Relaxed crystal structures

Tl2SnSe5 (I4/mcm), relaxed in r2SCAN+rVV10:
{"group": "I4/mcm", "cell": {"a": 7.939, "c": 13.981}, "sites": [["Tl", "4a", 0, 0, 0.25], ["Tl", "4c", 0, 0, 0], ["Sn", "4b", 0, 0.5, 0.25], ["Se", "4d", 0, 0.5, 0], ["Se", "16l", 0.1734, 0.6734, 0.1313]]}

Pb3SnTe4 (R-3m), relaxed in r2SCAN+rVV10:
{"group": "R-3m", "cell": {"a": 4.57, "c": 44.779}, "sites": [["Sn", "3a", 0, 0, 0], ["Pb", "3b", 0, 0, 0.5], ["Pb", "6c", 0, 0, 0.2511], ["Te", "6c", 0, 0, 0.1245], ["Te", "6c", 0, 0, 0.3732]]}
